Relaxed structures: P-62m Pd2Si(10-10) on Fm-3m Ca(111)

6 cells of Pd2Si(10-10) on 10 of Ca(111), with [0001] along [1-21]; the film is strained by +1.2% and −2.6% in the plane and +1.1% along its normal. The learned potential PET-MAD placed the film on the substrate, for up to three pairs of terminations. DFT then relaxed up to 6 Å on each side of the interface, with the rest of the substrate held and the rest of the film rigid, and the same atoms of each slab alone.

The interface (40 Ca, 108 Pd and 54 Si atoms), relaxed in r2SCAN+rVV10:
202
Lattice="0 6.8034 0 -19.6399 0 0 0 0 40.32" pbc="T T F"
Ca -15.713 0.012 6.669
Ca -11.785 0.012 6.669
Ca -7.857 0.012 6.669
Ca -3.929 0.012 6.669
Ca -0.001 0.012 6.669
Ca -17.677 3.413 6.669
Ca -13.749 3.413 6.669
Ca -9.821 3.413 6.669
Ca -5.893 3.413 6.669
Ca -1.965 3.413 6.669
Ca -17.674 1.136 9.811
Ca -13.746 1.136 9.811
Ca -9.818 1.136 9.811
Ca -5.89 1.136 9.811
Ca -1.962 1.136 9.811
Ca -15.71 4.538 9.811
Ca -11.782 4.538 9.811
Ca -7.854 4.538 9.811
Ca -3.926 4.538 9.811
Ca 0.002 4.538 9.811
Ca -2.031 5.628 12.939
Ca -11.812 2.243 12.966
Ca -15.777 2.266 12.967
Ca -7.863 2.27 13.008
Ca -0.052 2.309 13.05
Ca -17.683 5.65 12.977
Ca -13.781 5.691 13.003
Ca -9.862 5.684 12.982
Ca -5.946 5.656 12.966
Ca -3.918 2.284 13.06
Ca -0.24 6.796 16.04
Ca -13.871 3.406 16.125
Ca -4.055 6.797 16.145
Ca -9.992 3.408 16.177
Ca -15.886 0.009 16.271
Ca -7.889 6.802 16.25
Ca -11.791 0.014 16.437
Ca -5.892 3.412 16.416
Ca -17.736 3.414 16.455
Ca -1.965 3.396 16.907
Pd -18.897 1.453 18.23
Pd -12.473 2.014 18.249
Pd -18.882 5.381 18.234
Pd -6.13 1.394 18.289
Pd -12.489 4.824 18.254
Pd -6.118 5.437 18.283
Pd -1.758 0.006 18.659
Si -3.756 1.477 18.682
Si -16.538 1.616 18.692
Si -10.113 1.835 18.657
Si -10.121 4.999 18.654
Si -16.528 5.215 18.691
Si -3.751 5.346 18.689
Pd -14.919 3.41 18.797
Pd -8.166 3.42 18.753
Pd -14.477 0.021 18.918
Pd -8.534 0.012 18.912
Pd -0.89 3.422 19.448
Pd -17.702 3.415 20.037
Pd -4.795 3.415 19.988
Pd -11.338 0.016 20.061
Pd -17.726 0.019 20.261
Pd -11.368 3.421 20.315
Pd -4.932 0.016 20.359
Si -0.215 1.413 20.459
Si -13.273 1.694 20.498
Si -6.799 1.856 20.532
Si -6.8 4.983 20.528
Si -13.272 5.152 20.503
Si -0.216 5.432 20.458
Pd -2.641 1.68 20.826
Pd -2.643 5.154 20.833
Pd -15.624 1.715 20.944
Pd -9.164 1.781 20.917
Pd -15.624 5.12 20.941
Pd -9.164 5.055 20.918
Pd -7.417 0.017 22.329
Si -3.405 3.416 22.34
Si -16.566 0.016 22.44
Si -9.974 0.017 22.362
Si -3.534 0.017 22.425
Pd -0.933 0.017 22.426
Pd -11.755 1.65 22.396
Pd -18.33 1.74 22.357
Pd -5.21 1.816 22.393
Si -16.577 3.418 22.376
Pd -13.948 3.419 22.431
Pd -0.912 3.417 22.442
Pd -5.211 5.02 22.393
Pd -18.33 5.096 22.355
Pd -11.754 5.188 22.399
Pd -13.993 0.015 22.463
Si -10.077 3.418 22.457
Pd -7.479 3.418 22.465
Pd -15.696 1.717 23.893
Pd -9.15 1.717 23.893
Pd -2.603 1.717 23.893
Pd -15.696 5.119 23.893
Pd -9.15 5.119 23.893
Pd -2.603 5.119 23.893
Si -13.297 1.717 24.273
Si -6.75 1.717 24.273
Si -0.204 1.717 24.273
Si -13.297 5.119 24.273
Si -6.75 5.119 24.273
Si -0.204 5.119 24.273
Pd -17.857 0.017 24.608
Pd -11.31 0.017 24.608
Pd -4.763 0.017 24.608
Pd -17.857 3.419 24.608
Pd -11.31 3.419 24.608
Pd -4.763 3.419 24.608
Pd -14.585 0.018 25.826
Pd -8.038 0.018 25.826
Pd -1.492 0.018 25.826
Pd -14.585 3.419 25.826
Pd -8.038 3.419 25.826
Pd -1.492 3.419 25.826
Si -16.57 1.716 26.161
Si -10.023 1.716 26.161
Si -3.476 1.716 26.161
Si -16.57 5.118 26.161
Si -10.023 5.118 26.161
Si -3.476 5.118 26.161
Pd -18.97 1.717 26.538
Pd -12.424 1.717 26.538
Pd -5.877 1.717 26.538
Pd -18.97 5.119 26.538
Pd -12.424 5.119 26.538
Pd -5.877 5.119 26.538
Pd -17.264 0.006 28.046
Si -13.294 0.015 28.047
Pd -10.718 0.006 28.046
Si -6.747 0.015 28.047
Pd -4.171 0.006 28.046
Si -0.201 0.015 28.047
Pd -15.036 1.712 28.047
Pd -8.489 1.712 28.047
Pd -1.943 1.712 28.047
Pd -17.264 3.408 28.046
Si -13.294 3.417 28.047
Pd -10.718 3.408 28.046
Si -6.747 3.417 28.047
Pd -4.171 3.408 28.046
Si -0.201 3.417 28.047
Pd -15.036 5.114 28.047
Pd -8.489 5.114 28.047
Pd -1.943 5.114 28.047
Pd -18.974 1.713 29.555
Pd -12.427 1.713 29.555
Pd -5.88 1.713 29.555
Pd -18.974 5.115 29.555
Pd -12.427 5.115 29.555
Pd -5.88 5.115 29.555
Si -16.562 1.717 29.908
Si -10.015 1.717 29.908
Si -3.468 1.717 29.908
Si -16.562 5.119 29.908
Si -10.015 5.119 29.908
Si -3.468 5.119 29.908
Pd -14.589 0.012 30.235
Pd -8.043 0.012 30.235
Pd -1.496 0.012 30.235
Pd -14.589 3.414 30.235
Pd -8.043 3.414 30.235
Pd -1.496 3.414 30.235
Pd -17.807 0.012 31.435
Pd -11.26 0.012 31.435
Pd -4.714 0.012 31.435
Pd -17.807 3.414 31.435
Pd -11.26 3.414 31.435
Pd -4.714 3.414 31.435
Si -13.216 1.717 31.839
Si -6.67 1.717 31.839
Si -0.123 1.717 31.839
Si -13.216 5.119 31.839
Si -6.67 5.119 31.839
Si -0.123 5.119 31.839
Pd -15.665 1.713 32.161
Pd -9.119 1.713 32.161
Pd -2.572 1.713 32.161
Pd -15.665 5.115 32.161
Pd -9.119 5.115 32.161
Pd -2.572 5.115 32.161
Pd -13.888 0.014 33.402
Pd -7.341 0.014 33.402
Pd -0.794 0.014 33.402
Pd -13.888 3.416 33.402
Pd -7.341 3.416 33.402
Pd -0.794 3.416 33.402
Si -16.445 0.012 33.645
Si -9.898 0.012 33.645
Si -3.352 0.012 33.645
Si -16.445 3.414 33.645
Si -9.898 3.414 33.645
Si -3.352 3.414 33.645
Pd -18.121 1.714 33.694
Pd -11.574 1.714 33.694
Pd -5.028 1.714 33.694
Pd -18.121 5.116 33.694
Pd -11.574 5.116 33.694
Pd -5.028 5.116 33.694

The strained slab of P-62m Pd2Si(10-10) alone (108 Pd and 54 Si atoms), relaxed in r2SCAN+rVV10:
162
Lattice="0 6.8034 0 -19.6399 0 0 0 0 28.8" pbc="T T F"
Pd -19.04 1.715 6.724
Pd -12.493 1.715 6.724
Pd -5.947 1.715 6.724
Pd -19.04 5.117 6.724
Pd -12.493 5.117 6.724
Pd -5.947 5.117 6.724
Si -16.646 1.715 7.096
Si -10.099 1.715 7.096
Si -3.553 1.715 7.096
Si -16.646 5.116 7.096
Si -10.099 5.116 7.096
Si -3.553 5.116 7.096
Pd -14.845 0.015 7.25
Pd -8.298 0.015 7.25
Pd -1.752 0.015 7.25
Pd -14.845 3.417 7.25
Pd -8.298 3.417 7.25
Pd -1.752 3.417 7.25
Pd -17.84 0.014 8.57
Pd -11.293 0.014 8.57
Pd -4.746 0.014 8.57
Pd -17.84 3.416 8.57
Pd -11.293 3.416 8.57
Pd -4.746 3.416 8.57
Si -13.343 1.722 8.857
Si -6.796 1.722 8.857
Si -0.249 1.722 8.857
Si -13.343 5.124 8.857
Si -6.796 5.124 8.857
Si -0.249 5.124 8.857
Pd -15.701 1.716 9.331
Pd -9.155 1.716 9.331
Pd -2.608 1.716 9.331
Pd -15.701 5.117 9.331
Pd -9.155 5.117 9.331
Pd -2.608 5.117 9.331
Si -16.628 0.015 10.788
Pd -14.033 0.015 10.802
Si -10.081 0.015 10.788
Pd -7.486 0.015 10.802
Si -3.535 0.015 10.788
Pd -0.939 0.015 10.802
Pd -18.375 1.716 10.773
Pd -11.829 1.716 10.773
Pd -5.282 1.716 10.773
Si -16.628 3.417 10.788
Pd -14.033 3.417 10.802
Si -10.081 3.417 10.788
Pd -7.486 3.417 10.802
Si -3.535 3.417 10.788
Pd -0.939 3.417 10.802
Pd -18.375 5.117 10.773
Pd -11.829 5.117 10.773
Pd -5.282 5.117 10.773
Pd -15.749 1.716 12.284
Pd -9.203 1.716 12.284
Pd -2.656 1.716 12.284
Pd -15.749 5.118 12.284
Pd -9.203 5.118 12.284
Pd -2.656 5.118 12.284
Si -13.35 1.716 12.664
Si -6.804 1.716 12.664
Si -0.257 1.716 12.664
Si -13.35 5.118 12.664
Si -6.804 5.118 12.664
Si -0.257 5.118 12.664
Pd -17.91 0.016 12.998
Pd -11.363 0.016 12.998
Pd -4.817 0.016 12.998
Pd -17.91 3.418 12.998
Pd -11.363 3.418 12.998
Pd -4.817 3.418 12.998
Pd -14.638 0.017 14.217
Pd -8.091 0.017 14.217
Pd -1.545 0.017 14.217
Pd -14.638 3.418 14.217
Pd -8.091 3.418 14.217
Pd -1.545 3.418 14.217
Si -16.623 1.715 14.552
Si -10.076 1.715 14.552
Si -3.53 1.715 14.552
Si -16.623 5.117 14.552
Si -10.076 5.117 14.552
Si -3.53 5.117 14.552
Pd -19.023 1.716 14.928
Pd -12.477 1.716 14.928
Pd -5.93 1.716 14.928
Pd -19.023 5.118 14.928
Pd -12.477 5.118 14.928
Pd -5.93 5.118 14.928
Pd -17.317 0.005 16.436
Si -13.347 0.014 16.437
Pd -10.771 0.005 16.436
Si -6.801 0.014 16.437
Pd -4.224 0.005 16.436
Si -0.254 0.014 16.437
Pd -15.089 1.711 16.438
Pd -8.542 1.711 16.438
Pd -1.996 1.711 16.438
Pd -17.317 3.407 16.436
Si -13.347 3.416 16.437
Pd -10.771 3.407 16.436
Si -6.801 3.416 16.437
Pd -4.224 3.407 16.436
Si -0.254 3.416 16.437
Pd -15.089 5.113 16.438
Pd -8.542 5.113 16.438
Pd -1.996 5.113 16.438
Pd -19.027 1.712 17.946
Pd -12.48 1.712 17.946
Pd -5.934 1.712 17.946
Pd -19.027 5.114 17.946
Pd -12.48 5.114 17.946
Pd -5.934 5.114 17.946
Si -16.615 1.716 18.299
Si -10.068 1.716 18.299
Si -3.522 1.716 18.299
Si -16.615 5.117 18.299
Si -10.068 5.117 18.299
Si -3.522 5.117 18.299
Pd -14.643 0.011 18.626
Pd -8.096 0.011 18.626
Pd -1.549 0.011 18.626
Pd -14.643 3.413 18.626
Pd -8.096 3.413 18.626
Pd -1.549 3.413 18.626
Pd -17.86 0.011 19.826
Pd -11.313 0.011 19.826
Pd -4.767 0.011 19.826
Pd -17.86 3.413 19.826
Pd -11.313 3.413 19.826
Pd -4.767 3.413 19.826
Si -13.27 1.716 20.229
Si -6.723 1.716 20.229
Si -0.176 1.716 20.229
Si -13.27 5.117 20.229
Si -6.723 5.117 20.229
Si -0.176 5.117 20.229
Pd -15.718 1.712 20.552
Pd -9.172 1.712 20.552
Pd -2.625 1.712 20.552
Pd -15.718 5.114 20.552
Pd -9.172 5.114 20.552
Pd -2.625 5.114 20.552
Pd -13.941 0.013 21.793
Pd -7.394 0.013 21.793
Pd -0.848 0.013 21.793
Pd -13.941 3.415 21.793
Pd -7.394 3.415 21.793
Pd -0.848 3.415 21.793
Si -16.498 0.011 22.035
Si -9.951 0.011 22.035
Si -3.405 0.011 22.035
Si -16.498 3.413 22.035
Si -9.951 3.413 22.035
Si -3.405 3.413 22.035
Pd -18.174 1.713 22.085
Pd -11.627 1.713 22.085
Pd -5.081 1.713 22.085
Pd -18.174 5.115 22.085
Pd -11.627 5.115 22.085
Pd -5.081 5.115 22.085

The interface (40 Ca, 108 Pd and 54 Si atoms), relaxed in r2SCAN+rVV10:
202
Lattice="0 6.8034 0 -19.6399 0 0 0 0 40.32" pbc="T T F"
Ca -15.713 0.012 6.58
Ca -11.785 0.012 6.58
Ca -7.857 0.012 6.58
Ca -3.929 0.012 6.58
Ca -0.001 0.012 6.58
Ca -17.677 3.413 6.58
Ca -13.749 3.413 6.58
Ca -9.821 3.413 6.58
Ca -5.893 3.413 6.58
Ca -1.965 3.413 6.58
Ca -17.674 1.136 9.722
Ca -13.746 1.136 9.722
Ca -9.818 1.136 9.722
Ca -5.89 1.136 9.722
Ca -1.962 1.136 9.722
Ca -15.71 4.538 9.722
Ca -11.782 4.538 9.722
Ca -7.854 4.538 9.722
Ca -3.926 4.538 9.722
Ca 0.002 4.538 9.722
Ca -15.777 2.247 12.856
Ca -11.737 2.284 12.927
Ca -3.959 2.274 12.913
Ca -7.874 2.381 12.896
Ca -17.633 5.634 12.909
Ca -9.876 5.672 12.903
Ca -5.867 5.725 12.945
Ca -1.992 5.72 12.899
Ca -13.761 5.767 12.872
Ca -19.63 2.305 12.962
Ca -13.933 3.461 15.801
Ca -8.072 0.178 15.92
Ca -19.512 6.67 16.021
Ca -2.107 3.501 16.064
Ca -5.751 3.557 16.234
Ca -11.805 0.143 16.318
Ca -15.854 0.162 16.326
Ca -17.601 3.497 16.503
Ca -3.867 0.196 16.623
Ca -9.998 3.614 16.679
Pd -6.594 0.252 18.225
Pd -0.247 3.633 18.281
Pd -13.134 3.701 18.275
Pd -13.578 0.229 18.405
Pd -0.438 0.319 18.505
Si -15.092 2.096 18.515
Pd -7.123 3.658 18.477
Si -8.553 1.718 18.601
Si -15.11 5.186 18.557
Si -2.021 5.268 18.574
Si -8.558 5.581 18.612
Si -2.069 2.057 18.662
Pd -17.528 5.515 18.741
Pd -17.504 1.78 18.813
Pd -10.969 1.766 18.821
Pd -4.458 2.171 18.765
Pd -4.44 5.138 18.778
Pd -10.955 5.532 18.839
Si -5.102 0.251 20.223
Si -18.271 3.657 20.25
Pd -15.847 3.649 20.343
Si -11.657 3.653 20.269
Si -18.379 0.248 20.445
Pd -2.683 0.247 20.373
Pd -15.74 0.244 20.5
Si -11.913 0.253 20.466
Pd -9.28 0.258 20.541
Pd -6.961 1.828 20.517
Pd -13.523 2.065 20.479
Pd -9.215 3.656 20.462
Si -5.364 3.658 20.46
Pd -2.721 3.668 20.485
Pd -13.529 5.25 20.521
Pd -0.417 5.278 20.522
Pd -6.964 5.486 20.52
Pd -0.427 2.056 20.577
Pd -4.386 1.93 21.878
Pd -17.471 1.974 21.887
Pd -10.952 1.981 21.901
Pd -17.471 5.335 21.879
Pd -10.956 5.334 21.904
Pd -4.384 5.386 21.885
Si -15.092 1.977 22.305
Si -8.553 1.95 22.324
Si -2.02 1.971 22.34
Si -15.103 5.337 22.319
Si -2 5.344 22.325
Si -8.557 5.363 22.326
Pd -19.585 0.247 22.681
Pd -13.091 0.265 22.651
Pd -13.02 3.648 22.737
Pd -6.526 3.656 22.655
Pd -6.426 0.258 22.767
Pd -19.523 3.671 22.761
Pd -16.389 0.258 23.848
Pd -9.842 0.258 23.848
Pd -3.295 0.258 23.848
Pd -16.389 3.659 23.848
Pd -9.842 3.659 23.848
Pd -3.295 3.659 23.848
Si -18.373 1.956 24.183
Si -11.827 1.956 24.183
Si -5.28 1.956 24.183
Si -18.373 5.357 24.183
Si -11.827 5.357 24.183
Si -5.28 5.357 24.183
Pd -14.227 1.957 24.559
Pd -7.681 1.957 24.559
Pd -1.134 1.957 24.559
Pd -14.227 5.359 24.559
Pd -7.681 5.359 24.559
Pd -1.134 5.359 24.559
Pd -19.068 0.246 26.067
Pd -12.522 0.246 26.067
Pd -5.975 0.246 26.067
Si -15.098 0.255 26.068
Si -8.551 0.255 26.068
Si -2.005 0.255 26.068
Pd -16.84 1.952 26.069
Pd -10.293 1.952 26.069
Pd -3.746 1.952 26.069
Pd -19.068 3.648 26.067
Pd -12.522 3.648 26.067
Pd -5.975 3.648 26.067
Si -15.098 3.657 26.068
Si -8.551 3.657 26.068
Si -2.005 3.657 26.068
Pd -16.84 5.354 26.069
Pd -10.293 5.354 26.069
Pd -3.746 5.354 26.069
Pd -14.227 1.957 27.576
Pd -7.68 1.957 27.576
Pd -1.134 1.957 27.576
Pd -14.227 5.359 27.576
Pd -7.68 5.359 27.576
Pd -1.134 5.359 27.576
Si -18.374 1.957 27.956
Si -11.828 1.957 27.956
Si -5.281 1.957 27.956
Si -18.374 5.359 27.956
Si -11.828 5.359 27.956
Si -5.281 5.359 27.956
Pd -16.387 0.257 28.29
Pd -9.841 0.257 28.29
Pd -3.294 0.257 28.29
Pd -16.387 3.659 28.29
Pd -9.841 3.659 28.29
Pd -3.294 3.659 28.29
Pd -19.601 0.255 29.436
Pd -13.054 0.255 29.436
Pd -6.507 0.255 29.436
Pd -19.601 3.657 29.436
Pd -13.054 3.657 29.436
Pd -6.507 3.657 29.436
Si -15.113 1.962 29.808
Si -8.566 1.962 29.808
Si -2.02 1.962 29.808
Si -15.113 5.363 29.808
Si -8.566 5.363 29.808
Si -2.02 5.363 29.808
Pd -17.492 1.958 30.221
Pd -10.945 1.958 30.221
Pd -4.398 1.958 30.221
Pd -17.492 5.359 30.221
Pd -10.945 5.359 30.221
Pd -4.398 5.359 30.221
Pd -13.528 1.957 31.597
Pd -6.981 1.957 31.597
Pd -0.435 1.957 31.597
Pd -13.528 5.359 31.597
Pd -6.981 5.359 31.597
Pd -0.435 5.359 31.597
Pd -15.831 0.257 31.744
Pd -9.284 0.257 31.744
Pd -2.737 0.257 31.744
Pd -15.831 3.658 31.744
Pd -9.284 3.658 31.744
Pd -2.737 3.658 31.744
Si -18.353 0.257 31.79
Si -11.806 0.257 31.79
Si -5.26 0.257 31.79
Si -18.353 3.658 31.79
Si -11.806 3.658 31.79
Si -5.26 3.658 31.79
Pd -17.55 1.959 33.283
Pd -11.003 1.959 33.283
Pd -4.457 1.959 33.283
Pd -17.55 5.36 33.283
Pd -11.003 5.36 33.283
Pd -4.457 5.36 33.283
Si -15.138 1.957 33.479
Si -8.591 1.957 33.479
Si -2.045 1.957 33.479
Si -15.138 5.359 33.479
Si -8.591 5.359 33.479
Si -2.045 5.359 33.479
Pd -13.482 0.256 33.765
Pd -6.935 0.256 33.765
Pd -0.388 0.256 33.765
Pd -13.482 3.657 33.765
Pd -6.935 3.657 33.765
Pd -0.388 3.657 33.765

The strained slab of P-62m Pd2Si(10-10) alone (108 Pd and 54 Si atoms), relaxed in r2SCAN+rVV10:
162
Lattice="0 6.8034 0 -19.6399 0 0 0 0 28.8" pbc="T T F"
Pd -6.945 0.276 6.739
Pd -13.544 3.676 6.741
Pd -13.563 0.276 6.763
Pd -0.471 0.276 6.759
Pd -7.049 3.675 6.77
Pd -0.443 3.674 6.753
Si -8.653 1.902 7.035
Si -15.205 1.985 7.024
Si -2.11 1.994 7.027
Si -15.205 5.367 7.028
Si -2.109 5.358 7.027
Si -8.652 5.451 7.035
Pd -11.052 1.905 7.222
Pd -17.603 1.983 7.22
Pd -4.509 1.997 7.221
Pd -17.604 5.368 7.222
Pd -11.051 5.445 7.225
Pd -4.508 5.355 7.222
Si -11.864 3.675 8.641
Pd -9.32 3.673 8.644
Si -18.425 0.275 8.691
Pd -15.862 0.274 8.725
Si -5.307 0.275 8.695
Pd -2.772 0.275 8.719
Si -18.416 3.676 8.713
Si -5.349 3.676 8.705
Si -11.887 0.275 8.751
Pd -15.868 3.677 8.757
Pd -2.768 3.676 8.762
Pd -9.321 0.274 8.855
Pd -13.597 1.988 8.915
Pd -7.052 1.958 8.921
Pd -0.503 1.977 8.92
Pd -13.595 5.365 8.914
Pd -7.051 5.394 8.918
Pd -0.502 5.375 8.919
Pd -17.506 1.965 10.245
Pd -10.968 2.019 10.247
Pd -4.414 1.977 10.244
Pd -10.967 5.333 10.246
Pd -17.507 5.389 10.246
Pd -4.414 5.376 10.245
Si -15.145 1.976 10.705
Si -8.603 1.995 10.708
Si -2.053 1.972 10.707
Si -15.144 5.375 10.704
Si -8.602 5.36 10.707
Si -2.053 5.373 10.706
Pd -19.576 0.276 11.071
Pd -13.024 0.275 11.062
Pd -6.455 0.274 11.088
Pd -19.564 3.676 11.072
Pd -13.045 3.677 11.074
Pd -6.496 3.676 11.057
Pd -16.405 0.276 12.207
Pd -9.859 0.276 12.207
Pd -3.312 0.276 12.207
Pd -16.405 3.677 12.207
Pd -9.859 3.677 12.207
Pd -3.312 3.677 12.207
Si -18.39 1.974 12.542
Si -11.843 1.974 12.542
Si -5.297 1.974 12.542
Si -18.39 5.375 12.542
Si -11.843 5.375 12.542
Si -5.297 5.375 12.542
Pd -14.244 1.975 12.918
Pd -7.697 1.975 12.918
Pd -1.151 1.975 12.918
Pd -14.244 5.377 12.918
Pd -7.697 5.377 12.918
Pd -1.151 5.377 12.918
Pd -19.085 0.264 14.426
Si -15.114 0.273 14.427
Pd -12.538 0.264 14.426
Si -8.568 0.273 14.427
Pd -5.991 0.264 14.426
Si -2.021 0.273 14.427
Pd -16.856 1.97 14.428
Pd -10.309 1.97 14.428
Pd -3.763 1.97 14.428
Pd -19.085 3.666 14.426
Si -15.114 3.675 14.427
Pd -12.538 3.666 14.426
Si -8.568 3.675 14.427
Pd -5.991 3.666 14.426
Si -2.021 3.675 14.427
Pd -16.856 5.372 14.428
Pd -10.309 5.372 14.428
Pd -3.763 5.372 14.428
Pd -14.243 1.975 15.935
Pd -7.697 1.975 15.935
Pd -1.15 1.975 15.935
Pd -14.243 5.377 15.935
Pd -7.697 5.377 15.935
Pd -1.15 5.377 15.935
Si -18.391 1.975 16.315
Si -11.844 1.975 16.315
Si -5.298 1.975 16.315
Si -18.391 5.377 16.315
Si -11.844 5.377 16.315
Si -5.298 5.377 16.315
Pd -16.404 0.275 16.649
Pd -9.857 0.275 16.649
Pd -3.31 0.275 16.649
Pd -16.404 3.677 16.649
Pd -9.857 3.677 16.649
Pd -3.31 3.677 16.649
Pd -19.617 0.273 17.794
Pd -13.071 0.273 17.794
Pd -6.524 0.273 17.794
Pd -19.617 3.675 17.794
Pd -13.071 3.675 17.794
Pd -6.524 3.675 17.794
Si -15.129 1.98 18.167
Si -8.583 1.98 18.167
Si -2.036 1.98 18.167
Si -15.129 5.381 18.167
Si -8.583 5.381 18.167
Si -2.036 5.381 18.167
Pd -17.508 1.976 18.58
Pd -10.961 1.976 18.58
Pd -4.415 1.976 18.58
Pd -17.508 5.377 18.58
Pd -10.961 5.377 18.58
Pd -4.415 5.377 18.58
Pd -13.544 1.975 19.956
Pd -6.998 1.975 19.956
Pd -0.451 1.975 19.956
Pd -13.544 5.377 19.956
Pd -6.998 5.377 19.956
Pd -0.451 5.377 19.956
Si -18.369 0.275 20.148
Pd -15.847 0.275 20.102
Si -11.823 0.275 20.148
Pd -9.301 0.275 20.102
Si -5.276 0.275 20.148
Pd -2.754 0.275 20.102
Si -18.369 3.676 20.148
Pd -15.847 3.676 20.102
Si -11.823 3.676 20.148
Pd -9.301 3.676 20.102
Si -5.276 3.676 20.148
Pd -2.754 3.676 20.102
Pd -17.566 1.977 21.642
Pd -11.02 1.977 21.642
Pd -4.473 1.977 21.642
Pd -17.566 5.378 21.642
Pd -11.02 5.378 21.642
Pd -4.473 5.378 21.642
Si -15.154 1.975 21.837
Si -8.608 1.975 21.837
Si -2.061 1.975 21.837
Si -15.154 5.377 21.837
Si -8.608 5.377 21.837
Si -2.061 5.377 21.837
Pd -13.498 0.274 22.124
Pd -6.952 0.274 22.124
Pd -0.405 0.274 22.124
Pd -13.498 3.675 22.124
Pd -6.952 3.675 22.124
Pd -0.405 3.675 22.124
